Relaxed structures: P42/nmc ZrO2(001) on Cmc21 Cs2Se3(010)

5 cells of ZrO2(001) on 1 of Cs2Se3(010), with [2-10] along [100]; the film is strained by +1.6% and −1.1% in the plane and +0.1% along its normal. The learned potential PET-MAD placed the film on the substrate, for up to three pairs of terminations. DFT then relaxed up to 6 Å on each side of the interface, with the rest of the substrate held and the rest of the film rigid, and the same atoms of each slab alone.

The interface (16 Cs, 70 O, 24 Se and 35 Zr atoms), relaxed in r2SCAN+rVV10:
145
Lattice="7.9551 0 0 0 8.1684 0 0 0 56" pbc="T T F"
Cs 3.972 2.495 7.541
Cs 7.951 8.022 7.46
Se 2.09 5.371 8.391
Se 5.864 5.358 8.398
Se 3.981 6.748 8.835
Se 7.949 2.671 9.737
Se 1.896 1.301 10.229
Se 6.048 1.302 10.225
Cs 0.003 6.379 11.142
Cs 3.975 4.153 11.345
Cs 3.978 0.026 13.066
Cs 0 2.303 13.312
Se 1.877 5.374 14.122
Se 6.078 5.374 14.122
Se 0 6.747 14.648
Se 3.978 2.663 15.512
Se 2.101 1.29 16.038
Se 5.854 1.29 16.038
Cs 3.978 6.387 16.848
Cs 0 4.11 17.094
Cs 0 0.026 18.809
Cs 3.978 2.303 19.055
Se 2.101 5.374 19.865
Se 5.854 5.374 19.865
Se 3.978 6.747 20.391
Se 0 2.663 21.255
Se 1.877 1.29 21.781
Se 6.078 1.29 21.781
Cs 0 6.387 22.591
Cs 3.978 4.11 22.837
Cs 3.966 0.112 24.729
Cs 0.017 2.167 24.878
Se 5.937 5.29 25.451
Se 1.772 5.393 25.584
Se 7.764 6.638 26.131
Se 5.821 0.852 27.66
Se 3.92 2.232 27.949
Cs 7.573 3.888 28.392
Cs 3.851 6.118 28.441
Se 2.123 1.199 29.162
O 6.15 5.254 30.726
O 4.655 0.178 30.818
O 7.668 2.124 30.811
O 2.976 3.906 30.759
O 1.363 6.733 30.762
Zr 1.481 2.807 31.63
Zr 2.931 7.766 31.674
Zr 6.157 1.172 31.752
Zr 4.584 4.496 31.801
Zr 7.742 6.053 31.779
O 5.314 2.799 32.644
O 0.56 4.382 32.63
O 2.153 1.193 32.657
O 3.75 6.133 32.669
O 6.932 7.693 32.669
O 4.538 0.384 33.393
O 7.656 1.929 33.402
O 2.958 3.628 33.358
O 6.123 5.247 33.381
O 1.329 6.877 33.37
Zr 6.929 3.586 34.338
Zr 2.14 5.249 34.33
Zr 5.3 6.9 34.34
Zr 0.534 0.333 34.359
Zr 3.727 1.991 34.357
O 0.546 4.441 35.343
O 2.128 1.173 35.358
O 5.318 2.808 35.359
O 3.719 6.072 35.356
O 6.897 7.71 35.369
O 2.928 3.62 35.943
O 1.335 6.891 35.947
O 4.517 0.351 35.953
O 7.699 2 35.956
O 6.109 5.259 35.956
Zr 6.114 1.161 36.973
Zr 1.341 2.794 36.973
Zr 4.524 4.428 36.973
Zr 7.706 6.062 36.973
Zr 2.933 7.695 36.973
O 2.139 1.161 38
O 5.321 2.795 38
O 0.548 4.428 38
O 3.73 6.062 38
O 6.912 7.696 38
O 4.526 0.343 38.538
O 7.708 1.977 38.538
O 2.935 3.611 38.538
O 6.117 5.244 38.538
O 1.344 6.878 38.538
Zr 0.546 0.343 39.565
Zr 3.729 1.977 39.565
Zr 6.911 3.611 39.565
Zr 2.138 5.245 39.565
Zr 5.319 6.878 39.565
O 2.138 1.159 40.611
O 5.32 2.793 40.611
O 0.547 4.427 40.611
O 3.729 6.061 40.611
O 6.911 7.694 40.611
O 4.524 0.342 41.136
O 7.706 1.976 41.136
O 2.933 3.61 41.136
O 6.115 5.243 41.136
O 1.342 6.877 41.136
Zr 6.114 1.161 42.181
Zr 1.341 2.794 42.181
Zr 4.524 4.428 42.181
Zr 7.706 6.062 42.181
Zr 2.933 7.695 42.181
O 2.141 1.162 43.174
O 5.324 2.796 43.174
O 0.55 4.43 43.174
O 3.732 6.063 43.174
O 6.915 7.697 43.174
O 4.525 0.342 43.795
O 7.707 1.976 43.795
O 2.934 3.61 43.795
O 6.116 5.243 43.795
O 1.343 6.877 43.795
Zr 0.534 0.338 44.784
Zr 3.716 1.972 44.784
Zr 6.899 3.605 44.784
Zr 2.125 5.239 44.784
Zr 5.308 6.873 44.784
O 2.132 1.146 45.761
O 5.314 2.78 45.761
O 0.541 4.414 45.761
O 3.723 6.047 45.761
O 6.906 7.681 45.761
O 4.52 0.327 46.499
O 7.702 1.961 46.499
O 2.929 3.594 46.499
O 6.111 5.228 46.499
O 1.338 6.862 46.499
Zr 6.11 1.144 47.443
Zr 1.337 2.778 47.443
Zr 4.519 4.412 47.443
Zr 7.701 6.045 47.443
Zr 2.928 7.679 47.443
O 2.133 1.146 48.372
O 5.315 2.78 48.372
O 0.542 4.414 48.372
O 3.724 6.047 48.372
O 6.906 7.681 48.372

The strained slab of P42/nmc ZrO2(001) alone (70 O and 35 Zr atoms), relaxed in r2SCAN+rVV10:
105
Lattice="7.9551 0 0 0 8.1684 0 0 0 30.72" pbc="T T F"
O 4.475 0.361 6.566
O 7.657 1.995 6.565
O 2.884 3.629 6.565
O 6.066 5.262 6.565
O 1.293 6.896 6.565
Zr 6.067 1.177 7.514
Zr 1.294 2.811 7.514
Zr 4.476 4.444 7.514
Zr 7.658 6.078 7.514
Zr 2.884 7.711 7.514
O 2.091 1.177 8.433
O 5.272 2.811 8.433
O 0.499 4.445 8.433
O 3.682 6.078 8.433
O 6.865 7.712 8.432
O 4.48 0.359 9.175
O 7.661 1.992 9.175
O 2.888 3.625 9.175
O 6.071 5.26 9.175
O 1.298 6.893 9.175
Zr 0.501 0.36 10.134
Zr 3.683 1.994 10.134
Zr 6.865 3.627 10.134
Zr 2.092 5.261 10.134
Zr 5.274 6.894 10.134
O 2.099 1.162 11.144
O 5.281 2.796 11.144
O 0.508 4.43 11.144
O 3.69 6.063 11.144
O 6.873 7.697 11.144
O 4.488 0.343 11.745
O 7.67 1.976 11.745
O 2.896 3.611 11.744
O 6.079 5.244 11.744
O 1.306 6.878 11.745
Zr 6.077 1.164 12.764
Zr 1.304 2.798 12.764
Zr 4.486 4.432 12.764
Zr 7.668 6.065 12.764
Zr 2.894 7.699 12.764
O 2.101 1.165 13.791
O 5.283 2.799 13.791
O 0.51 4.432 13.791
O 3.692 6.066 13.791
O 6.874 7.7 13.791
O 4.488 0.347 14.33
O 7.67 1.981 14.33
O 2.897 3.614 14.33
O 6.079 5.248 14.33
O 1.306 6.882 14.33
Zr 0.508 0.347 15.356
Zr 3.691 1.981 15.356
Zr 6.873 3.614 15.356
Zr 2.099 5.248 15.356
Zr 5.282 6.882 15.356
O 2.1 1.163 16.402
O 5.282 2.797 16.402
O 0.509 4.431 16.402
O 3.691 6.064 16.402
O 6.873 7.698 16.402
O 4.486 0.346 16.927
O 7.668 1.98 16.927
O 2.895 3.613 16.927
O 6.077 5.247 16.927
O 1.304 6.881 16.927
Zr 6.077 1.164 17.972
Zr 1.304 2.798 17.972
Zr 4.486 4.432 17.972
Zr 7.668 6.065 17.972
Zr 2.894 7.699 17.972
O 2.103 1.166 18.966
O 5.285 2.8 18.966
O 0.512 4.433 18.966
O 3.694 6.067 18.966
O 6.877 7.701 18.966
O 4.487 0.346 19.587
O 7.669 1.98 19.587
O 2.896 3.613 19.587
O 6.078 5.247 19.587
O 1.305 6.881 19.587
Zr 0.496 0.342 20.576
Zr 3.678 1.975 20.576
Zr 6.861 3.609 20.576
Zr 2.087 5.243 20.576
Zr 5.269 6.876 20.576
O 2.094 1.15 21.552
O 5.276 2.784 21.552
O 0.503 4.417 21.552
O 3.685 6.051 21.552
O 6.867 7.685 21.552
O 4.482 0.331 22.291
O 7.664 1.964 22.291
O 2.891 3.598 22.291
O 6.073 5.232 22.291
O 1.3 6.865 22.291
Zr 6.072 1.148 23.234
Zr 1.299 2.782 23.234
Zr 4.481 4.415 23.234
Zr 7.663 6.049 23.234
Zr 2.89 7.683 23.234
O 2.095 1.15 24.163
O 5.277 2.784 24.163
O 0.504 4.417 24.163
O 3.686 6.051 24.163
O 6.868 7.685 24.163
